Relaxed crystal structures

ErCoB (P4/nmm), relaxed in r2SCAN:
{"group": "P4/nmm", "origin": 2, "cell": {"a": 3.501, "c": 7.421}, "sites": [["Er", "2c", 0.25, 0.25, 0.2999], ["Co", "2a", 0.75, 0.25, 0], ["B", "2c", 0.25, 0.25, 0.8699]]}

ErCoB (Pnma), relaxed in r2SCAN:
{"group": "Pnma", "cell": {"a": 6.182, "b": 3.487, "c": 7.861}, "sites": [["Er", "4c", 0.0245, 0.25, 0.6883], ["Co", "4c", 0.1384, 0.25, 0.031], ["B", "4c", 0.8114, 0.25, 0.0679]]}

ErCo2B2 (I4/mmm), relaxed in r2SCAN:
{"group": "I4/mmm", "cell": {"a": 3.518, "c": 9.193}, "sites": [["Er", "2a", 0, 0, 0], ["Co", "4d", 0, 0.5, 0.25], ["B", "4e", 0, 0, 0.3501]]}

SrCo4B4 (P42/n), relaxed in r2SCAN:
{"group": "P4_2/n", "origin": 2, "cell": {"a": 7.091, "c": 3.754}, "sites": [["Sr", "2a", 0.25, 0.25, 0.25], ["Co", "8g", 0.1156, 0.6366, 0.1442], ["B", "8g", 0.0507, 0.9144, 0.1461]]}
